Relaxed structures from a DFT study of a neutral In atom on Si's site in clean Si(001)-2×1, with its top layer of Sb

They can include metastable forms and reference structures, such as a clean host or a free molecule. Learned potentials proposed many of the starting structures, and made any amorphous part.

A slab (H32InSb16Si207, net moment 1 μB), relaxed in r2SCAN+rVV10 with the first 64 atoms held:
256
Lattice="15.3748 0 0 0 15.3748 0 0 0 32.5" pbc="T T F"
H 1.133 1.922 6
H 2.711 1.922 6
H 4.977 1.922 6
H 6.554 1.922 6
H 8.82 1.922 6
H 10.398 1.922 6
H 12.664 1.922 6
H 14.242 1.922 6
H 1.133 5.766 6
H 2.711 5.766 6
H 4.977 5.766 6
H 6.554 5.766 6
H 8.82 5.766 6
H 10.398 5.766 6
H 12.664 5.766 6
H 14.242 5.766 6
H 1.133 9.609 6
H 2.711 9.609 6
H 4.977 9.609 6
H 6.554 9.609 6
H 8.82 9.609 6
H 10.398 9.609 6
H 12.664 9.609 6
H 14.242 9.609 6
H 1.133 13.453 6
H 2.711 13.453 6
H 4.977 13.453 6
H 6.554 13.453 6
H 8.82 13.453 6
H 10.398 13.453 6
H 12.664 13.453 6
H 14.242 13.453 6
Si 0 1.922 6.968
Si 3.844 1.922 6.968
Si 7.687 1.922 6.968
Si 11.531 1.922 6.968
Si 0 5.766 6.968
Si 3.844 5.766 6.968
Si 7.687 5.766 6.968
Si 11.531 5.766 6.968
Si 0 9.609 6.968
Si 3.844 9.609 6.968
Si 7.687 9.609 6.968
Si 11.531 9.609 6.968
Si 0 13.453 6.968
Si 3.844 13.453 6.968
Si 7.687 13.453 6.968
Si 11.531 13.453 6.968
Si 0 0 8.327
Si 3.844 0 8.327
Si 7.687 0 8.327
Si 11.531 0 8.327
Si 0 3.844 8.327
Si 3.844 3.844 8.327
Si 7.687 3.844 8.327
Si 11.531 3.844 8.327
Si 0 7.687 8.327
Si 3.844 7.687 8.327
Si 7.687 7.687 8.327
Si 11.531 7.687 8.327
Si 0 11.531 8.327
Si 3.844 11.531 8.327
Si 7.687 11.531 8.327
Si 11.531 11.531 8.327
Si 1.923 0 9.681
Si 5.766 0 9.687
Si 9.609 0 9.681
Si 13.452 0 9.687
Si 1.922 3.843 9.682
Si 5.766 3.844 9.687
Si 9.609 3.844 9.682
Si 13.453 3.843 9.688
Si 1.922 7.688 9.682
Si 5.766 7.687 9.687
Si 9.609 7.688 9.682
Si 13.453 7.688 9.688
Si 1.923 11.531 9.681
Si 5.766 11.531 9.687
Si 9.609 11.531 9.681
Si 13.452 11.531 9.687
Si 1.923 1.921 11.038
Si 5.766 1.922 11.048
Si 9.609 1.922 11.038
Si 13.453 1.921 11.049
Si 1.923 5.766 11.037
Si 5.766 5.766 11.048
Si 9.609 5.766 11.037
Si 13.452 5.766 11.048
Si 1.923 9.61 11.038
Si 5.766 9.609 11.048
Si 9.609 9.61 11.038
Si 13.453 9.61 11.049
Si 1.925 13.453 11.036
Si 5.766 13.453 11.047
Si 9.608 13.453 11.036
Si 13.451 13.453 11.047
Si 0.007 1.92 12.402
Si 3.839 1.921 12.403
Si 7.693 1.922 12.402
Si 11.523 1.921 12.402
Si 0.007 5.766 12.4
Si 3.838 5.766 12.402
Si 7.693 5.766 12.402
Si 11.523 5.766 12.402
Si 0.007 9.611 12.402
Si 3.839 9.61 12.402
Si 7.693 9.609 12.402
Si 11.523 9.61 12.402
Si 0.007 13.453 12.395
Si 3.84 13.453 12.402
Si 7.693 13.453 12.401
Si 11.521 13.453 12.4
Si 3.838 -0.001 13.762
Si 7.696 -0.001 13.761
Si 11.518 -0.001 13.761
Si 0.01 3.843 13.758
Si 3.836 3.843 13.761
Si 7.697 3.844 13.761
Si 11.519 3.844 13.76
Si 0.01 7.688 13.758
Si 3.836 7.688 13.761
Si 7.697 7.687 13.761
Si 11.519 7.688 13.761
Si 0.011 11.537 13.757
Si 3.838 11.532 13.762
Si 7.696 11.532 13.761
Si 11.518 11.533 13.761
Si 0.011 15.369 13.757
Si 5.769 -0.001 15.105
Si 9.605 0 15.143
Si 1.922 3.843 15.138
Si 5.767 3.844 15.102
Si 9.608 3.844 15.142
Si 13.453 3.843 15.095
Si 1.922 7.688 15.138
Si 5.767 7.687 15.102
Si 9.608 7.687 15.142
Si 13.453 7.688 15.095
Si 1.924 11.536 15.136
Si 5.769 11.531 15.105
Si 9.605 11.531 15.143
Si 13.453 11.537 15.093
Si 1.924 15.37 15.136
Si 13.453 15.369 15.093
Si 13.453 1.915 16.438
Si 13.452 5.766 16.445
Si 13.453 9.616 16.438
Si 1.919 1.916 16.499
Si 5.768 1.923 16.455
Si 9.605 1.923 16.511
Si 1.922 5.766 16.504
Si 5.767 5.766 16.454
Si 9.607 5.766 16.511
Si 1.919 9.615 16.499
Si 5.767 9.608 16.455
Si 9.604 9.609 16.511
Si 1.933 13.453 16.513
Si 5.771 13.453 16.46
Si 9.606 13.453 16.513
Si 13.451 13.453 16.453
Si 3.867 1.916 17.83
Si 11.566 1.917 17.825
Si 15.341 1.917 17.827
Si 3.872 5.766 17.837
Si 7.657 5.766 17.846
Si 11.563 5.766 17.835
Si 15.343 5.766 17.831
Si 3.867 9.615 17.83
Si 11.565 9.614 17.826
Si 15.341 9.614 17.827
Si 11.557 13.453 17.844
Si 15.349 13.453 17.832
Si 7.655 1.932 17.851
Si 7.655 9.599 17.851
Si 3.885 13.453 17.854
Si 7.66 13.453 17.854
Si 3.896 0.008 19.208
Si 7.648 0.008 19.209
Si 11.573 0.005 19.197
Si 3.875 3.834 19.185
Si 11.577 3.834 19.181
Si 15.325 3.838 19.183
Si 7.642 3.853 19.218
Si 3.874 7.698 19.185
Si 7.642 7.678 19.219
Si 11.576 7.697 19.182
Si 15.325 7.694 19.182
Si 3.896 11.524 19.209
Si 7.648 11.523 19.209
Si 11.573 11.526 19.198
Si 15.338 11.533 19.19
Si 15.338 15.373 19.19
Si 1.925 0.001 20.468
Si 9.613 0.015 20.48
Si 1.909 3.839 20.456
Si 9.628 3.854 20.465
Si 1.909 7.693 20.456
Si 9.627 7.675 20.467
Si 1.925 11.53 20.468
Si 9.612 11.514 20.482
Si 13.451 3.842 20.63
Si 5.738 3.852 20.638
Si 5.737 7.681 20.638
Si 13.451 7.689 20.63
Si 13.459 11.535 20.631
Si 13.459 15.37 20.63
Si 5.777 0.019 20.664
Si 5.777 11.513 20.664
Si 1.926 1.924 21.791
Si 9.625 1.945 21.81
Si 1.845 5.766 21.77
Si 9.662 5.763 21.788
Si 1.925 9.608 21.791
Si 9.623 9.584 21.812
Si 1.925 13.453 21.793
Si 9.618 13.453 21.786
Si 13.468 1.915 22.018
Si 5.609 5.766 22.019
Si 13.446 5.766 22.024
Si 13.467 9.616 22.019
Si 5.762 13.454 22.038
Si 13.459 13.453 22.031
Si 5.776 1.952 22.068
Si 5.776 9.58 22.069
Si 0.115 1.919 23.249
Si 0.072 5.766 23.25
Si 3.616 5.766 23.233
Si 11.446 5.765 23.247
Si 0.115 9.612 23.25
Si 7.804 13.454 23.234
Si 3.726 1.932 23.265
Si 11.451 1.923 23.253
Si 7.83 1.995 23.293
Si 7.828 9.536 23.296
Si 3.725 9.6 23.266
Si 11.45 9.606 23.254
Si 0.117 13.453 23.255
Si 3.73 13.453 23.262
Si 11.424 13.452 23.252
In 7.718 5.772 23.429
Sb 0.446 0.001 24.938
Sb 3.393 0.004 24.942
Sb 8.159 0.003 24.95
Sb 11.098 0 24.941
Sb 0.408 3.843 24.933
Sb 3.35 3.858 24.936
Sb 0.407 7.688 24.933
Sb 3.35 7.674 24.936
Sb 0.446 11.53 24.938
Sb 3.393 11.528 24.943
Sb 8.156 11.531 24.949
Sb 11.096 11.531 24.941
Sb 11.251 3.836 24.963
Sb 11.248 7.693 24.964
Sb 8.36 3.659 25.246
Sb 8.357 7.872 25.253

A slab (H32InSb16Si207, net moment 1 μB), relaxed in r2SCAN+rVV10 with the first 64 atoms held:
256
Lattice="15.3748 0 0 0 15.3748 0 0 0 32.5" pbc="T T F"
H 1.133 1.922 6
H 2.711 1.922 6
H 4.977 1.922 6
H 6.554 1.922 6
H 8.82 1.922 6
H 10.398 1.922 6
H 12.664 1.922 6
H 14.242 1.922 6
H 1.133 5.766 6
H 2.711 5.766 6
H 4.977 5.766 6
H 6.554 5.766 6
H 8.82 5.766 6
H 10.398 5.766 6
H 12.664 5.766 6
H 14.242 5.766 6
H 1.133 9.609 6
H 2.711 9.609 6
H 4.977 9.609 6
H 6.554 9.609 6
H 8.82 9.609 6
H 10.398 9.609 6
H 12.664 9.609 6
H 14.242 9.609 6
H 1.133 13.453 6
H 2.711 13.453 6
H 4.977 13.453 6
H 6.554 13.453 6
H 8.82 13.453 6
H 10.398 13.453 6
H 12.664 13.453 6
H 14.242 13.453 6
Si 0 1.922 6.968
Si 3.844 1.922 6.968
Si 7.687 1.922 6.968
Si 11.531 1.922 6.968
Si 0 5.766 6.968
Si 3.844 5.766 6.968
Si 7.687 5.766 6.968
Si 11.531 5.766 6.968
Si 0 9.609 6.968
Si 3.844 9.609 6.968
Si 7.687 9.609 6.968
Si 11.531 9.609 6.968
Si 0 13.453 6.968
Si 3.844 13.453 6.968
Si 7.687 13.453 6.968
Si 11.531 13.453 6.968
Si 0 0 8.327
Si 3.844 0 8.327
Si 7.687 0 8.327
Si 11.531 0 8.327
Si 0 3.844 8.327
Si 3.844 3.844 8.327
Si 7.687 3.844 8.327
Si 11.531 3.844 8.327
Si 0 7.687 8.327
Si 3.844 7.687 8.327
Si 7.687 7.687 8.327
Si 11.531 7.687 8.327
Si 0 11.531 8.327
Si 3.844 11.531 8.327
Si 7.687 11.531 8.327
Si 11.531 11.531 8.327
Si 1.922 0 9.682
Si 5.766 0 9.686
Si 9.609 0 9.682
Si 13.453 0.001 9.686
Si 1.922 3.843 9.682
Si 5.766 3.844 9.687
Si 9.609 3.843 9.682
Si 13.453 3.843 9.687
Si 1.922 7.688 9.682
Si 5.766 7.687 9.687
Si 9.609 7.688 9.682
Si 13.453 7.688 9.687
Si 1.922 11.531 9.682
Si 5.766 11.531 9.686
Si 9.609 11.531 9.682
Si 13.453 11.53 9.686
Si 1.922 1.921 11.039
Si 5.766 1.922 11.047
Si 9.609 1.921 11.039
Si 13.453 1.921 11.049
Si 1.922 5.766 11.038
Si 5.766 5.766 11.047
Si 9.609 5.766 11.038
Si 13.453 5.766 11.047
Si 1.922 9.61 11.039
Si 5.766 9.609 11.047
Si 9.609 9.61 11.038
Si 13.453 9.61 11.049
Si 1.922 13.453 11.038
Si 5.766 13.453 11.046
Si 9.609 13.453 11.038
Si 13.453 13.453 11.042
Si 0.006 1.921 12.403
Si 3.839 1.922 12.402
Si 7.692 1.921 12.402
Si 11.525 1.921 12.403
Si 0.006 5.766 12.401
Si 3.838 5.766 12.401
Si 7.693 5.765 12.401
Si 11.526 5.766 12.401
Si 0.006 9.61 12.403
Si 3.839 9.61 12.402
Si 7.692 9.609 12.402
Si 11.525 9.61 12.403
Si 0.003 13.453 12.398
Si 3.84 13.453 12.401
Si 7.691 13.453 12.401
Si 11.528 13.453 12.398
Si 3.837 -0.001 13.761
Si 7.694 -0.001 13.761
Si 0.008 3.844 13.76
Si 3.835 3.844 13.76
Si 7.697 3.843 13.76
Si 11.523 3.844 13.76
Si 0.008 7.687 13.76
Si 3.834 7.688 13.76
Si 7.697 7.687 13.76
Si 11.523 7.687 13.76
Si 0.007 11.534 13.759
Si 3.837 11.532 13.761
Si 7.695 11.532 13.761
Si 11.525 11.534 13.759
Si 0.006 15.371 13.759
Si 11.525 15.371 13.759
Si 5.766 -0.001 15.107
Si 13.453 0.001 15.103
Si 1.921 3.844 15.137
Si 5.766 3.844 15.1
Si 9.61 3.843 15.137
Si 13.453 3.845 15.102
Si 1.921 7.688 15.137
Si 5.765 7.687 15.1
Si 9.61 7.687 15.137
Si 13.453 7.686 15.102
Si 1.921 11.538 15.133
Si 5.766 11.532 15.107
Si 9.61 11.538 15.133
Si 13.453 11.53 15.103
Si 1.921 15.368 15.133
Si 9.61 15.368 15.133
Si 1.915 1.915 16.494
Si 5.766 1.925 16.457
Si 9.616 1.914 16.494
Si 13.453 1.925 16.455
Si 1.922 5.766 16.506
Si 5.766 5.766 16.454
Si 9.61 5.765 16.506
Si 13.453 5.766 16.454
Si 1.915 9.617 16.494
Si 5.766 9.606 16.457
Si 9.616 9.616 16.494
Si 13.453 9.607 16.455
Si 1.93 13.453 16.511
Si 5.766 13.453 16.465
Si 9.601 13.453 16.511
Si 13.453 13.453 16.452
Si 3.859 1.916 17.826
Si 7.673 1.915 17.826
Si 11.557 1.924 17.838
Si 15.349 1.925 17.838
Si 3.872 5.766 17.837
Si 7.659 5.765 17.837
Si 11.558 5.765 17.839
Si 15.347 5.766 17.839
Si 3.858 9.617 17.826
Si 7.672 9.616 17.826
Si 11.557 9.607 17.838
Si 15.349 9.608 17.838
Si 11.555 13.453 17.834
Si 15.351 13.454 17.834
Si 3.878 13.453 17.858
Si 7.653 13.453 17.858
Si 3.888 0.012 19.214
Si 7.643 0.011 19.214
Si 15.338 -0.001 19.191
Si 3.867 3.834 19.189
Si 7.663 3.832 19.189
Si 11.563 3.845 19.2
Si 15.342 3.846 19.2
Si 3.868 7.698 19.189
Si 7.664 7.697 19.19
Si 11.564 7.686 19.2
Si 15.342 7.687 19.2
Si 3.888 11.52 19.215
Si 7.643 11.519 19.215
Si 11.568 11.532 19.191
Si 15.339 11.533 19.191
Si 11.567 15.373 19.191
Si 1.919 0.008 20.479
Si 9.612 0.007 20.479
Si 1.921 3.858 20.496
Si 9.61 3.857 20.496
Si 1.921 7.675 20.496
Si 9.611 7.674 20.496
Si 1.919 11.525 20.479
Si 9.612 11.524 20.479
Si 5.765 3.775 20.561
Si 13.453 3.838 20.625
Si 13.453 7.694 20.626
Si 5.766 7.76 20.56
Si 13.453 11.543 20.621
Si 13.453 15.364 20.621
Si 5.765 0.017 20.668
Si 5.766 11.515 20.669
Si 1.916 1.93 21.81
Si 9.615 1.929 21.809
Si 1.917 9.603 21.81
Si 9.615 9.602 21.81
Si 1.922 13.454 21.794
Si 9.61 13.453 21.794
Si 1.884 5.767 21.856
Si 9.647 5.766 21.856
Si 13.453 1.904 22.005
Si 13.453 5.766 22.002
Si 13.453 9.629 22.005
Si 13.453 13.453 22.028
Si 5.766 1.951 22.089
Si 5.766 9.58 22.091
Si 5.766 13.453 22.051
In 5.766 5.764 22.258
Si 0.087 1.914 23.247
Si 11.444 1.915 23.246
Si 0.087 9.618 23.246
Si 11.445 9.618 23.247
Si 3.705 1.967 23.295
Si 7.826 1.965 23.295
Si 0.046 5.766 23.264
Si 11.486 5.766 23.264
Si 3.704 9.568 23.297
Si 7.827 9.566 23.297
Si 0.111 13.453 23.253
Si 3.728 13.455 23.256
Si 7.803 13.453 23.256
Si 11.42 13.454 23.253
Si 3.545 5.769 23.462
Si 7.986 5.769 23.462
Sb 0.443 0 24.938
Sb 3.389 0.001 24.943
Sb 8.144 0 24.944
Sb 11.089 0.001 24.938
Sb 0.265 3.828 24.949
Sb 11.265 3.829 24.949
Sb 0.264 7.704 24.949
Sb 11.268 7.705 24.949
Sb 0.442 11.532 24.938
Sb 3.388 11.534 24.944
Sb 8.143 11.533 24.944
Sb 11.089 11.533 24.938
Sb 3.199 3.804 25.065
Sb 8.331 3.803 25.065
Sb 3.198 7.731 25.067
Sb 8.335 7.73 25.068

A slab (H32InSb16Si207, net moment 1 μB), relaxed in r2SCAN+rVV10 with the first 64 atoms held:
256
Lattice="15.3748 0 0 0 15.3748 0 0 0 32.5" pbc="T T F"
H 1.133 1.922 6
H 2.711 1.922 6
H 4.977 1.922 6
H 6.554 1.922 6
H 8.82 1.922 6
H 10.398 1.922 6
H 12.664 1.922 6
H 14.242 1.922 6
H 1.133 5.766 6
H 2.711 5.766 6
H 4.977 5.766 6
H 6.554 5.766 6
H 8.82 5.766 6
H 10.398 5.766 6
H 12.664 5.766 6
H 14.242 5.766 6
H 1.133 9.609 6
H 2.711 9.609 6
H 4.977 9.609 6
H 6.554 9.609 6
H 8.82 9.609 6
H 10.398 9.609 6
H 12.664 9.609 6
H 14.242 9.609 6
H 1.133 13.453 6
H 2.711 13.453 6
H 4.977 13.453 6
H 6.554 13.453 6
H 8.82 13.453 6
H 10.398 13.453 6
H 12.664 13.453 6
H 14.242 13.453 6
Si 0 1.922 6.968
Si 3.844 1.922 6.968
Si 7.687 1.922 6.968
Si 11.531 1.922 6.968
Si 0 5.766 6.968
Si 3.844 5.766 6.968
Si 7.687 5.766 6.968
Si 11.531 5.766 6.968
Si 0 9.609 6.968
Si 3.844 9.609 6.968
Si 7.687 9.609 6.968
Si 11.531 9.609 6.968
Si 0 13.453 6.968
Si 3.844 13.453 6.968
Si 7.687 13.453 6.968
Si 11.531 13.453 6.968
Si 0 0 8.327
Si 3.844 0 8.327
Si 7.687 0 8.327
Si 11.531 0 8.327
Si 0 3.844 8.327
Si 3.844 3.844 8.327
Si 7.687 3.844 8.327
Si 11.531 3.844 8.327
Si 0 7.687 8.327
Si 3.844 7.687 8.327
Si 7.687 7.687 8.327
Si 11.531 7.687 8.327
Si 0 11.531 8.327
Si 3.844 11.531 8.327
Si 7.687 11.531 8.327
Si 11.531 11.531 8.327
Si 1.922 0.002 9.68
Si 5.766 0.001 9.687
Si 9.609 0.001 9.681
Si 13.453 0.001 9.687
Si 1.922 3.844 9.681
Si 5.766 3.844 9.688
Si 9.609 3.844 9.682
Si 13.453 3.844 9.688
Si 1.922 7.687 9.681
Si 5.766 7.687 9.688
Si 9.609 7.687 9.682
Si 13.453 7.687 9.688
Si 1.922 11.528 9.68
Si 5.766 11.531 9.687
Si 9.609 11.53 9.681
Si 13.453 11.531 9.687
Si 1.922 1.924 11.039
Si 5.766 1.923 11.049
Si 9.609 1.923 11.038
Si 13.453 1.923 11.049
Si 1.922 5.766 11.038
Si 5.766 5.766 11.049
Si 9.609 5.766 11.038
Si 13.452 5.766 11.049
Si 1.922 9.608 11.038
Si 5.766 9.609 11.049
Si 9.609 9.609 11.038
Si 13.453 9.609 11.049
Si 1.922 13.452 11.03
Si 5.766 13.453 11.047
Si 9.609 13.453 11.035
Si 13.453 13.453 11.047
Si 0.006 1.924 12.403
Si 3.838 1.924 12.403
Si 7.694 1.923 12.403
Si 11.524 1.923 12.403
Si 0.007 5.766 12.402
Si 3.837 5.766 12.402
Si 7.694 5.766 12.403
Si 11.524 5.766 12.403
Si 0.006 9.607 12.403
Si 3.838 9.608 12.403
Si 7.694 9.608 12.402
Si 11.525 9.608 12.403
Si 0.009 13.452 12.395
Si 3.834 13.453 12.395
Si 7.695 13.453 12.399
Si 11.523 13.453 12.4
Si 7.698 -0.001 13.759
Si 11.52 -0.001 13.759
Si 0.009 3.846 13.764
Si 3.835 3.846 13.763
Si 7.698 3.844 13.764
Si 11.52 3.844 13.764
Si 0.009 7.686 13.764
Si 3.835 7.686 13.763
Si 7.698 7.687 13.764
Si 11.52 7.687 13.764
Si 0.013 11.533 13.756
Si 3.831 11.533 13.756
Si 7.699 11.532 13.76
Si 11.52 11.532 13.76
Si 0.014 15.372 13.755
Si 3.83 15.372 13.755
Si 1.922 0.001 15.139
Si 9.609 0.001 15.141
Si 1.922 3.846 15.143
Si 5.767 3.846 15.103
Si 9.609 3.844 15.145
Si 13.451 3.846 15.104
Si 1.922 7.687 15.143
Si 5.767 7.686 15.103
Si 9.609 7.687 15.145
Si 13.451 7.685 15.104
Si 1.922 11.532 15.139
Si 5.763 11.537 15.091
Si 9.61 11.53 15.142
Si 13.456 11.536 15.092
Si 5.761 15.368 15.089
Si 13.457 15.368 15.09
Si 5.757 1.912 16.435
Si 13.461 1.913 16.437
Si 5.759 9.617 16.44
Si 13.459 9.616 16.441
Si 5.766 13.453 16.449
Si 13.453 13.452 16.449
Si 1.922 1.923 16.509
Si 9.61 1.921 16.512
Si 1.922 5.767 16.513
Si 5.774 5.767 16.462
Si 9.609 5.766 16.516
Si 13.445 5.766 16.463
Si 1.922 9.611 16.508
Si 9.61 9.609 16.513
Si 1.922 13.454 16.506
Si 9.61 13.453 16.51
Si 3.876 1.922 17.835
Si 7.641 1.912 17.824
Si 11.577 1.912 17.825
Si 15.342 1.922 17.836
Si 3.877 5.767 17.842
Si 15.342 5.767 17.842
Si 3.876 9.613 17.836
Si 7.645 9.618 17.829
Si 11.573 9.617 17.831
Si 15.343 9.613 17.837
Si 3.874 13.454 17.836
Si 7.657 13.452 17.839
Si 11.562 13.452 17.839
Si 15.345 13.454 17.836
Si 7.666 5.765 17.857
Si 11.552 5.765 17.858
Si 3.886 0.001 19.195
Si 7.644 0 19.198
Si 11.576 0 19.199
Si 15.333 0 19.195
Si 3.892 3.843 19.197
Si 7.635 3.822 19.19
Si 11.582 3.823 19.193
Si 15.326 3.843 19.198
Si 3.891 7.693 19.197
Si 7.636 7.704 19.198
Si 11.582 7.703 19.201
Si 15.328 7.692 19.198
Si 3.887 11.534 19.196
Si 7.644 11.53 19.202
Si 11.575 11.531 19.202
Si 15.332 11.534 19.196
Si 9.607 3.699 20.416
Si 9.607 7.844 20.428
Si 1.922 0 20.466
Si 1.922 3.839 20.459
Si 1.922 7.696 20.46
Si 1.922 11.534 20.467
Si 9.61 11.56 20.475
Si 9.61 15.347 20.47
Si 5.763 -0.001 20.64
Si 13.456 0 20.641
Si 5.764 11.537 20.643
Si 13.456 11.536 20.644
Si 5.767 3.845 20.65
Si 13.451 3.846 20.652
Si 5.764 7.693 20.652
Si 13.455 7.691 20.655
Si 1.922 1.922 21.792
Si 9.611 1.869 21.803
Si 1.925 5.767 21.77
Si 1.923 9.613 21.792
Si 9.611 9.667 21.821
Si 1.922 13.455 21.794
Si 9.61 13.455 21.8
In 9.62 5.757 21.862
Si 5.761 1.919 22.035
Si 13.459 1.919 22.036
Si 5.721 5.77 22.047
Si 5.761 9.618 22.04
Si 13.458 9.618 22.041
Si 5.765 13.457 22.038
Si 13.455 13.457 22.038
Si 13.501 5.77 22.053
Si 0.151 5.768 23.243
Si 3.7 5.768 23.244
Si 0.117 1.921 23.256
Si 3.729 1.921 23.255
Si 7.79 1.923 23.259
Si 11.431 1.925 23.261
Si 0.117 9.614 23.257
Si 3.728 9.615 23.257
Si 7.786 9.624 23.273
Si 11.433 9.622 23.275
Si 0.114 13.455 23.258
Si 3.73 13.455 23.258
Si 7.8 13.462 23.258
Si 11.42 13.462 23.257
Si 7.604 5.788 23.433
Si 11.62 5.789 23.441
Sb 0.449 0.002 24.942
Sb 3.396 0.002 24.942
Sb 8.134 0.003 24.947
Sb 11.087 0.003 24.947
Sb 0.453 3.848 24.932
Sb 3.397 3.848 24.932
Sb 0.453 7.687 24.933
Sb 3.396 7.687 24.933
Sb 0.449 11.534 24.943
Sb 3.396 11.535 24.943
Sb 8.107 3.815 24.978
Sb 11.119 3.814 24.986
Sb 8.107 7.74 25.002
Sb 11.119 7.743 25.012
Sb 8.132 11.551 24.952
Sb 11.086 11.551 24.951
